Relaxed surfaces of GeCdIn2N4 (Pmn21)

Miller indices refer to the conventional cell with roughly a = 6.9 Å, b = 5.9 Å, c = 5.5 Å. A slab's termination, or an adsorbate's site, needn't be the most stable one. Unless it was free, the lattice is the bulk crystal's, which may come from another functional.

A (110) slab with O added as an adsorbate (4 Cd, 4 Ge, 8 In, 16 N and 1 O atoms), relaxed in r2SCAN with the first 18 atoms held:
33
Lattice="5.5824 0 0 0 9.1345 0 0 0 22.5702" pbc="T T F"
N 3.349 8.673 6.036
Cd 5.474 8.361 6.11
N 0.66 6.345 6.424
In 2.678 6.762 6.511
N 3.457 2.377 7.161
In 5.514 2.505 7.234
Ge 2.842 0.658 7.405
N 0.96 0.698 7.487
N 3.748 5.709 8.007
Ge 0.028 5.787 8.054
N 0.675 4.066 8.43
In 2.819 3.868 8.531
N 3.443 0.034 9.119
In 0.031 8.984 9.291
N 0.551 6.901 9.491
Cd 2.833 7.035 9.625
Cd 0.042 3.204 10.445
N 3.342 3.339 10.579
In 2.83 1.239 10.794
N 0.665 1.03 10.979
In 0.042 6.357 11.507
N 3.451 6.209 11.611
N 0.958 4.535 12.045
Ge 2.825 4.484 11.999
N 3.729 0.444 12.596
Ge 0.018 0.556 12.696
N 0.567 7.857 13.019
In 3.055 7.633 13.159
In 5.458 3.596 13.609
N 3.427 3.952 13.65
N 0.546 1.663 14.046
Cd 2.68 1.923 13.958
O 5.207 7.306 13.965

A (110) slab with O added as an adsorbate (4 Cd, 4 Ge, 8 In, 16 N and 1 O atoms), relaxed in r2SCAN with the first 18 atoms held:
33
Lattice="5.5824 0 0 0 9.1345 0 0 0 22.5702" pbc="T T F"
N 3.349 8.673 6.036
Cd 5.474 8.361 6.11
N 0.66 6.345 6.424
In 2.678 6.762 6.511
N 3.457 2.377 7.161
In 5.514 2.505 7.234
Ge 2.842 0.658 7.405
N 0.96 0.698 7.487
N 3.748 5.709 8.007
Ge 0.028 5.787 8.054
N 0.675 4.066 8.43
In 2.819 3.868 8.531
N 3.443 0.034 9.119
In 0.031 8.984 9.291
N 0.551 6.901 9.491
Cd 2.833 7.035 9.625
Cd 0.042 3.204 10.445
N 3.342 3.339 10.579
In 2.815 1.178 10.844
N 0.629 1.075 10.969
In 0.037 6.488 11.55
N 3.479 6.253 11.558
Ge 2.8 4.567 11.852
N 0.953 4.606 11.977
N 3.728 0.354 12.704
Ge 0.049 0.479 12.711
N 0.715 7.915 12.973
In 2.779 7.484 13.168
In 5.551 3.692 13.608
N 3.423 4.233 13.638
Cd 2.718 1.942 13.928
N 0.555 1.735 13.993
O 2.892 5.35 14.336

A (110) slab with O added as an adsorbate (4 Cd, 4 Ge, 8 In, 16 N and 1 O atoms), relaxed in r2SCAN with the first 18 atoms held:
33
Lattice="5.5824 0 0 0 9.1345 0 0 0 22.5702" pbc="T T F"
N 3.349 8.673 6.036
Cd 5.474 8.361 6.11
N 0.66 6.345 6.424
In 2.678 6.762 6.511
N 3.457 2.377 7.161
In 5.514 2.505 7.234
Ge 2.842 0.658 7.405
N 0.96 0.698 7.487
N 3.748 5.709 8.007
Ge 0.028 5.787 8.054
N 0.675 4.066 8.43
In 2.819 3.868 8.531
N 3.443 0.034 9.119
In 0.031 8.984 9.291
N 0.551 6.901 9.491
Cd 2.833 7.035 9.625
Cd 0.042 3.204 10.445
N 3.342 3.339 10.579
In 2.837 1.262 10.797
N 0.67 1.063 10.949
In 0.019 6.354 11.519
N 3.459 6.176 11.626
Ge 2.815 4.451 12.017
N 0.952 4.525 12.066
Ge 0.049 0.394 12.606
N 3.764 0.396 12.589
In 2.727 7.724 12.843
N 0.665 7.828 12.9
N 3.427 3.921 13.638
In 5.476 3.648 13.667
N 0.69 1.629 13.858
Cd 2.94 1.845 14.173
O 5.316 1.924 15

A (110) slab with O added as an adsorbate (4 Cd, 4 Ge, 8 In, 16 N and 1 O atoms), relaxed in r2SCAN with the first 18 atoms held:
33
Lattice="5.5824 0 0 0 9.1345 0 0 0 22.5702" pbc="T T F"
N 3.349 8.673 6.036
Cd 5.474 8.361 6.11
N 0.66 6.345 6.424
In 2.678 6.762 6.511
N 3.457 2.377 7.161
In 5.514 2.505 7.234
Ge 2.842 0.658 7.405
N 0.96 0.698 7.487
N 3.748 5.709 8.007
Ge 0.028 5.787 8.054
N 0.675 4.066 8.43
In 2.819 3.868 8.531
N 3.443 0.034 9.119
In 0.031 8.984 9.291
N 0.551 6.901 9.491
Cd 2.833 7.035 9.625
Cd 0.042 3.204 10.445
N 3.342 3.339 10.579
In 2.832 1.262 10.794
N 0.66 1.079 10.973
In 0.017 6.359 11.524
N 3.462 6.146 11.657
Ge 2.823 4.417 12.035
N 0.963 4.526 12.053
N 3.735 0.369 12.545
Ge 0.015 0.391 12.614
In 2.718 7.706 12.853
N 0.657 7.838 12.906
In 5.468 3.549 13.564
N 3.423 3.79 13.642
N 0.469 1.557 14.077
Cd 2.916 1.708 14.29
O 5.089 1.275 15.096

A (110) slab with O added as an adsorbate (4 Cd, 4 Ge, 8 In, 16 N and 1 O atoms), relaxed in r2SCAN with the first 18 atoms held:
33
Lattice="5.5824 0 0 0 9.1345 0 0 0 22.5702" pbc="T T F"
N 3.349 8.673 6.036
Cd 5.474 8.361 6.11
N 0.66 6.345 6.424
In 2.678 6.762 6.511
N 3.457 2.377 7.161
In 5.514 2.505 7.234
Ge 2.842 0.658 7.405
N 0.96 0.698 7.487
N 3.748 5.709 8.007
Ge 0.028 5.787 8.054
N 0.675 4.066 8.43
In 2.819 3.868 8.531
N 3.443 0.034 9.119
In 0.031 8.984 9.291
N 0.551 6.901 9.491
Cd 2.833 7.035 9.625
Cd 0.042 3.204 10.445
N 3.342 3.339 10.579
In 2.818 1.255 10.796
N 0.672 1.077 10.935
In 0.014 6.384 11.523
N 3.463 6.145 11.638
Ge 2.793 4.437 12.003
N 0.936 4.536 12.054
N 3.88 0.29 12.448
Ge 0.156 0.432 12.649
N 0.69 7.837 12.89
In 2.713 7.531 13.006
In 5.41 3.468 13.507
N 3.415 3.946 13.667
O 3.481 0.097 13.918
N 0.509 1.586 14.023
Cd 2.569 2.065 14.239

A (110) slab with S added as an adsorbate (4 Cd, 4 Ge, 8 In, 16 N and 1 S atoms), relaxed in r2SCAN with the first 18 atoms held:
33
Lattice="5.5824 0 0 0 9.1345 0 0 0 22.5702" pbc="T T F"
N 3.349 8.673 6.036
Cd 5.474 8.361 6.11
N 0.66 6.345 6.424
In 2.678 6.762 6.511
N 3.457 2.377 7.161
In 5.514 2.505 7.234
Ge 2.842 0.658 7.405
N 0.96 0.698 7.487
N 3.748 5.709 8.007
Ge 0.028 5.787 8.054
N 0.675 4.066 8.43
In 2.819 3.868 8.531
N 3.443 0.034 9.119
In 0.031 8.984 9.291
N 0.551 6.901 9.491
Cd 2.833 7.035 9.625
Cd 0.042 3.204 10.445
N 3.342 3.339 10.579
In 2.809 1.204 10.815
N 0.631 1.086 10.949
In 0.035 6.479 11.549
N 3.475 6.241 11.613
Ge 2.801 4.542 11.866
N 0.947 4.588 11.941
N 3.732 0.359 12.65
Ge 0.043 0.524 12.689
N 0.672 7.948 12.948
In 2.728 7.584 13.114
N 3.459 4.042 13.626
In 0.15 3.808 13.761
Cd 2.728 1.858 13.916
N 0.56 1.757 13.98
S 2.535 5.091 14.725

A (110) slab with S added as an adsorbate (4 Cd, 4 Ge, 8 In, 16 N and 1 S atoms), relaxed in r2SCAN with the first 18 atoms held:
33
Lattice="5.5824 0 0 0 9.1345 0 0 0 22.5702" pbc="T T F"
N 3.349 8.673 6.036
Cd 5.474 8.361 6.11
N 0.66 6.345 6.424
In 2.678 6.762 6.511
N 3.457 2.377 7.161
In 5.514 2.505 7.234
Ge 2.842 0.658 7.405
N 0.96 0.698 7.487
N 3.748 5.709 8.007
Ge 0.028 5.787 8.054
N 0.675 4.066 8.43
In 2.819 3.868 8.531
N 3.443 0.034 9.119
In 0.031 8.984 9.291
N 0.551 6.901 9.491
Cd 2.833 7.035 9.625
Cd 0.042 3.204 10.445
N 3.342 3.339 10.579
In 2.837 1.236 10.797
N 0.669 1.019 10.982
In 0.032 6.371 11.506
N 3.446 6.219 11.61
N 0.958 4.548 12.027
Ge 2.825 4.485 11.994
N 3.736 0.41 12.583
Ge 0.018 0.564 12.698
N 0.669 7.875 13.054
In 2.991 7.622 13.176
In 5.466 3.648 13.626
N 3.42 3.932 13.637
Cd 2.687 1.909 13.943
N 0.545 1.69 14.027
S 5.276 7.184 14.419

A (110) slab with S added as an adsorbate (4 Cd, 4 Ge, 8 In, 16 N and 1 S atoms), relaxed in r2SCAN with the first 18 atoms held:
33
Lattice="5.5824 0 0 0 9.1345 0 0 0 22.5702" pbc="T T F"
N 3.349 8.673 6.036
Cd 5.474 8.361 6.11
N 0.66 6.345 6.424
In 2.678 6.762 6.511
N 3.457 2.377 7.161
In 5.514 2.505 7.234
Ge 2.842 0.658 7.405
N 0.96 0.698 7.487
N 3.748 5.709 8.007
Ge 0.028 5.787 8.054
N 0.675 4.066 8.43
In 2.819 3.868 8.531
N 3.443 0.034 9.119
In 0.031 8.984 9.291
N 0.551 6.901 9.491
Cd 2.833 7.035 9.625
Cd 0.042 3.204 10.445
N 3.342 3.339 10.579
In 2.842 1.265 10.801
N 0.672 1.07 10.952
In 0.023 6.345 11.523
N 3.462 6.166 11.63
Ge 2.819 4.438 12.02
N 0.954 4.512 12.079
Ge 0.049 0.385 12.593
N 3.767 0.393 12.571
In 2.736 7.723 12.838
N 0.674 7.828 12.897
N 3.433 3.868 13.622
In 5.485 3.632 13.685
N 0.682 1.589 13.895
Cd 2.933 1.8 14.257
S 5.302 1.665 15.455

A (110) slab (4 Cd, 4 Ge, 8 In and 16 N atoms), relaxed in r2SCAN with the first 18 atoms held:
32
Lattice="5.5824 0 0 0 9.1345 0 0 0 22.5702" pbc="T T F"
N 3.349 8.673 6.036
Cd 5.474 8.361 6.11
N 0.66 6.345 6.424
In 2.678 6.762 6.511
N 3.457 2.377 7.161
In 5.514 2.505 7.234
Ge 2.842 0.658 7.405
N 0.96 0.698 7.487
N 3.748 5.709 8.007
Ge 0.028 5.787 8.054
N 0.675 4.066 8.43
In 2.819 3.868 8.531
N 3.443 0.034 9.119
In 0.031 8.984 9.291
N 0.551 6.901 9.491
Cd 2.833 7.035 9.625
Cd 0.042 3.204 10.445
N 3.342 3.339 10.579
In 2.822 1.256 10.779
N 0.65 1.07 10.952
In 0.029 6.368 11.535
N 3.466 6.17 11.644
Ge 2.818 4.45 12.018
N 0.954 4.525 12.062
N 3.751 0.408 12.587
Ge 0.05 0.446 12.665
In 2.724 7.733 12.839
N 0.665 7.86 12.903
In 5.466 3.477 13.562
N 3.447 3.894 13.651
N 0.561 1.563 14.032
Cd 2.684 1.877 13.959

A (110) slab (4 Cd, 4 Ge, 8 In and 16 N atoms), relaxed in HSE06+D4 with the first 18 atoms held:
32
Lattice="5.5824 0 0 0 9.1345 0 0 0 22.5702" pbc="T T F"
N 3.349 8.673 6.036
Cd 5.474 8.361 6.11
N 0.66 6.345 6.424
In 2.678 6.762 6.511
N 3.457 2.377 7.161
In 5.514 2.505 7.234
Ge 2.842 0.658 7.405
N 0.96 0.698 7.487
N 3.748 5.709 8.007
Ge 0.028 5.787 8.054
N 0.675 4.066 8.43
In 2.819 3.868 8.531
N 3.443 0.034 9.119
In 0.031 8.984 9.291
N 0.551 6.901 9.491
Cd 2.833 7.035 9.625
Cd 0.042 3.204 10.445
N 3.342 3.339 10.579
In 2.819 1.269 10.746
N 0.658 1.086 10.91
In 0.023 6.368 11.516
N 3.471 6.177 11.623
N 0.956 4.543 12.038
Ge 2.815 4.463 11.993
N 3.752 0.414 12.533
Ge 0.05 0.457 12.608
In 2.72 7.758 12.761
N 0.679 7.881 12.831
In 5.464 3.48 13.508
N 3.46 3.889 13.605
Cd 2.685 1.886 13.893
N 0.572 1.586 13.952

A (110) slab with O added as an adsorbate (4 Cd, 4 Ge, 8 In, 16 N and 1 O atoms, net moment 2 μB), relaxed in HSE06+D4 with the first 18 atoms held:
33
Lattice="5.5824 0 0 0 9.1345 0 0 0 22.5702" pbc="T T F"
N 3.349 8.673 6.036
Cd 5.474 8.361 6.11
N 0.66 6.345 6.424
In 2.678 6.762 6.511
N 3.457 2.377 7.161
In 5.514 2.505 7.234
Ge 2.842 0.658 7.405
N 0.96 0.698 7.487
N 3.748 5.709 8.007
Ge 0.028 5.787 8.054
N 0.675 4.066 8.43
In 2.819 3.868 8.531
N 3.443 0.034 9.119
In 0.031 8.984 9.291
N 0.551 6.901 9.491
Cd 2.833 7.035 9.625
Cd 0.042 3.204 10.445
N 3.342 3.339 10.579
In 2.839 1.278 10.749
N 0.683 1.069 10.913
In 0.034 6.298 11.458
N 3.479 6.186 11.582
N 0.943 4.481 12.048
Ge 2.806 4.476 11.99
Ge 0.053 0.333 12.506
N 3.78 0.391 12.539
In 2.745 7.72 12.773
N 0.697 7.798 12.799
N 3.465 4.048 13.618
N 0.809 1.42 13.885
Cd 3.014 2.006 13.927
In 5.521 4.311 13.994
O 5.514 2.095 14.585

A (110) slab with S added as an adsorbate (4 Cd, 4 Ge, 8 In, 16 N and 1 S atoms), relaxed in HSE06+D4 with the first 18 atoms held:
33
Lattice="5.5824 0 0 0 9.1345 0 0 0 22.5702" pbc="T T F"
N 3.349 8.673 6.036
Cd 5.474 8.361 6.11
N 0.66 6.345 6.424
In 2.678 6.762 6.511
N 3.457 2.377 7.161
In 5.514 2.505 7.234
Ge 2.842 0.658 7.405
N 0.96 0.698 7.487
N 3.748 5.709 8.007
Ge 0.028 5.787 8.054
N 0.675 4.066 8.43
In 2.819 3.868 8.531
N 3.443 0.034 9.119
In 0.031 8.984 9.291
N 0.551 6.901 9.491
Cd 2.833 7.035 9.625
Cd 0.042 3.204 10.445
N 3.342 3.339 10.579
In 2.806 1.217 10.779
N 0.639 1.098 10.91
In 0.029 6.473 11.523
N 3.481 6.239 11.591
Ge 2.798 4.547 11.846
N 0.947 4.599 11.91
N 3.733 0.371 12.6
Ge 0.044 0.532 12.635
N 0.679 7.96 12.877
In 2.721 7.614 13.026
N 3.459 4.041 13.583
In 0.14 3.802 13.703
Cd 2.729 1.874 13.847
N 0.573 1.771 13.901
S 2.516 5.085 14.664
